Relaxed structures: monolayer MoSSe (Se side down) on Mo(100)

The learned potential PET-MAD placed the sheet on the contact. DFT then relaxed the sheet and the contact's outer planes.

The sheet on a slab of the contact (Mo78S12Se12), relaxed in r2SCAN+rVV10:
102
Lattice="-9.71 0 0 3.2367 -11.2121 0 0 0 27.3167" pbc="T T F"
Mo -4.561 -10.193 7.04
Mo 2.207 -9.174 7.04
Mo -0.736 -8.154 7.04
Mo -3.678 -7.135 7.04
Mo -6.62 -6.116 7.04
Mo 0.147 -5.096 7.04
Mo -2.795 -4.077 7.04
Mo -5.738 -3.058 7.04
Mo -8.68 -2.039 7.04
Mo -1.913 -1.019 7.04
Mo -4.855 0 7.04
Mo 0.294 -10.193 8.409
Mo -2.648 -9.174 8.409
Mo -5.591 -8.154 8.409
Mo 1.177 -7.135 8.409
Mo -1.765 -6.116 8.409
Mo -4.708 -5.096 8.409
Mo -7.65 -4.077 8.409
Mo -0.883 -3.058 8.409
Mo -3.825 -2.039 8.409
Mo -6.768 -1.019 8.409
Mo 0 0 8.409
Mo -4.561 -10.193 10.063
Mo 2.207 -9.174 10.063
Mo -0.736 -8.154 10.063
Mo -3.678 -7.135 10.063
Mo -6.62 -6.116 10.063
Mo 0.147 -5.096 10.063
Mo -2.795 -4.077 10.063
Mo -5.738 -3.058 10.063
Mo -8.68 -2.039 10.063
Mo -1.913 -1.019 10.063
Mo -4.855 0 10.063
Mo 0.294 -10.193 11.565
Mo -2.648 -9.174 11.565
Mo -5.591 -8.154 11.565
Mo 1.177 -7.135 11.565
Mo -1.765 -6.116 11.565
Mo -4.708 -5.096 11.565
Mo -7.65 -4.077 11.565
Mo -0.883 -3.058 11.565
Mo -3.825 -2.039 11.565
Mo -6.768 -1.019 11.565
Mo 0 0 11.565
Mo -1.608 -11.202 13.227
Mo -4.549 -10.214 13.195
Mo 2.215 -9.187 13.197
Mo -0.752 -8.172 13.196
Mo -3.663 -7.154 13.21
Mo -6.612 -6.112 13.179
Mo 0.142 -5.096 13.2
Mo -2.787 -4.074 13.216
Mo -5.742 -3.024 13.214
Mo -8.689 -2.018 13.185
Mo -1.917 -1.029 13.224
Mo -2.597 -9.168 14.614
Mo -5.574 -8.147 14.628
Mo 1.163 -7.151 14.633
Mo -7.657 -4.079 14.617
Mo -0.896 -3.075 14.594
Mo -6.765 -0.953 14.594
Mo -0.002 -0.065 14.584
Mo 0.328 -10.172 14.672
Mo -1.826 -6.135 14.68
Mo -3.903 -2.093 14.741
Mo -4.696 -5.058 14.801
Se -6.67 -6.136 15.959
Se -0.137 -6.221 16.942
Se -3.42 -6.133 16.914
Se -5.048 -3.31 16.896
Se -3.486 -0.425 16.937
Se 1.346 -8.855 16.97
Se -8.224 -3.45 17.046
Se -1.754 -3.305 16.984
Se -1.909 -8.936 17.074
Se -5.16 -8.832 17.073
Se -6.71 -0.525 17.079
Se -0.178 -0.475 17.057
Mo -3.407 -2.368 18.648
Mo 1.383 -10.785 18.714
Mo -0.253 -8.003 18.744
Mo -5.074 -5.197 18.691
Mo -1.807 -5.184 18.665
Mo -6.634 -2.447 18.73
Mo -0.165 -2.391 18.703
Mo -5.082 -10.758 18.762
Mo -1.843 -10.826 18.751
Mo -6.782 -7.874 18.782
Mo -3.513 -7.922 18.752
Mo 1.451 -5.321 18.771
S -0.233 -6.113 20.242
S -3.449 -6.041 20.208
S -8.282 -3.381 20.224
S -4.987 -3.347 20.19
S -1.81 -3.317 20.177
S -3.437 -0.547 20.225
S -0.228 -0.521 20.235
S -5.14 -8.866 20.262
S -1.896 -8.927 20.258
S 1.384 -8.929 20.258
S -6.631 -6.076 20.294
S -6.703 -0.558 20.257

The sheet on a slab of the contact (Mo89S12Se12), relaxed in r2SCAN+rVV10:
113
Lattice="-9.71 0 0 3.2367 -11.2121 0 0 0 28.9053" pbc="T T F"
Mo 0.294 -10.193 7.034
Mo -2.648 -9.174 7.034
Mo -5.591 -8.154 7.034
Mo 1.177 -7.135 7.034
Mo -1.765 -6.116 7.034
Mo -4.708 -5.096 7.034
Mo -7.65 -4.077 7.034
Mo -0.883 -3.058 7.034
Mo -3.825 -2.039 7.034
Mo -6.768 -1.019 7.034
Mo 0 0 7.034
Mo -4.561 -10.193 8.417
Mo 2.207 -9.174 8.417
Mo -0.736 -8.154 8.417
Mo -3.678 -7.135 8.417
Mo -6.62 -6.116 8.417
Mo 0.147 -5.096 8.417
Mo -2.795 -4.077 8.417
Mo -5.738 -3.058 8.417
Mo -8.68 -2.039 8.417
Mo -1.913 -1.019 8.417
Mo -4.855 0 8.417
Mo 0.294 -10.193 10.027
Mo -2.648 -9.174 10.027
Mo -5.591 -8.154 10.027
Mo 1.177 -7.135 10.027
Mo -1.765 -6.116 10.027
Mo -4.708 -5.096 10.027
Mo -7.65 -4.077 10.027
Mo -0.883 -3.058 10.027
Mo -3.825 -2.039 10.027
Mo -6.768 -1.019 10.027
Mo 0 0 10.027
Mo -4.561 -10.193 11.597
Mo 2.207 -9.174 11.597
Mo -0.736 -8.154 11.597
Mo -3.678 -7.135 11.597
Mo -6.62 -6.116 11.597
Mo 0.147 -5.096 11.597
Mo -2.795 -4.077 11.597
Mo -5.738 -3.058 11.597
Mo -8.68 -2.039 11.597
Mo -1.913 -1.019 11.597
Mo -4.855 0 11.597
Mo 0.294 -10.193 13.157
Mo -2.648 -9.174 13.157
Mo -5.591 -8.154 13.157
Mo 1.177 -7.135 13.157
Mo -1.765 -6.116 13.157
Mo -4.708 -5.096 13.157
Mo -7.65 -4.077 13.157
Mo -0.883 -3.058 13.157
Mo -3.825 -2.039 13.157
Mo -6.768 -1.019 13.157
Mo 0 0 13.157
Mo 2.196 -9.15 14.738
Mo -0.747 -8.126 14.736
Mo 0.163 -5.126 14.749
Mo -2.778 -4.087 14.733
Mo -5.754 -3.064 14.727
Mo -8.672 -2.06 14.748
Mo -1.903 -1.017 14.727
Mo -1.625 -11.2 14.752
Mo -4.556 -10.193 14.753
Mo -3.685 -7.153 14.776
Mo -6.607 -6.103 14.774
Mo 0.268 -10.172 16.192
Mo -2.654 -9.168 16.183
Mo 1.2 -7.054 16.182
Mo -1.795 -6.191 16.171
Mo -7.569 -4.091 16.206
Mo -0.851 -3.087 16.196
Mo -3.906 -2.094 16.231
Mo -5.703 -8.329 16.329
Mo -4.64 -4.903 16.274
Mo -6.847 -1.051 16.278
Mo -6.362 -11.108 16.404
Se -1.94 -1.037 17.426
Se -6.796 -9.434 18.544
Se -5.121 -1.152 18.54
Se -8.405 -1.05 18.527
Se -3.505 -9.442 18.597
Se -5.223 -6.583 18.558
Se -3.643 -3.799 18.595
Se -0.262 -9.588 18.652
Se 1.248 -6.656 18.678
Se -1.938 -6.62 18.659
Se -6.895 -3.867 18.674
Se -0.449 -3.751 18.665
Mo 1.32 -8.57 20.345
Mo -5.15 -8.505 20.277
Mo -1.913 -8.531 20.315
Mo -3.602 -5.721 20.337
Mo -6.787 -0.111 20.275
Mo -0.339 -0.113 20.313
Mo -6.832 -5.751 20.356
Mo -0.364 -5.683 20.36
Mo -8.499 -2.85 20.354
Mo -5.247 -2.927 20.354
Mo -2.068 -2.808 20.387
Mo -3.537 -0.26 20.368
S -6.743 -9.476 21.813
S -3.55 -9.46 21.797
S -0.318 -9.529 21.83
S -5.194 -6.681 21.846
S -1.969 -6.66 21.847
S -8.428 -0.975 21.819
S 1.253 -6.683 21.865
S -6.886 -3.854 21.864
S -3.609 -3.856 21.87
S -0.417 -3.792 21.863
S -5.215 -1.043 21.85
S -1.905 -1.005 21.894
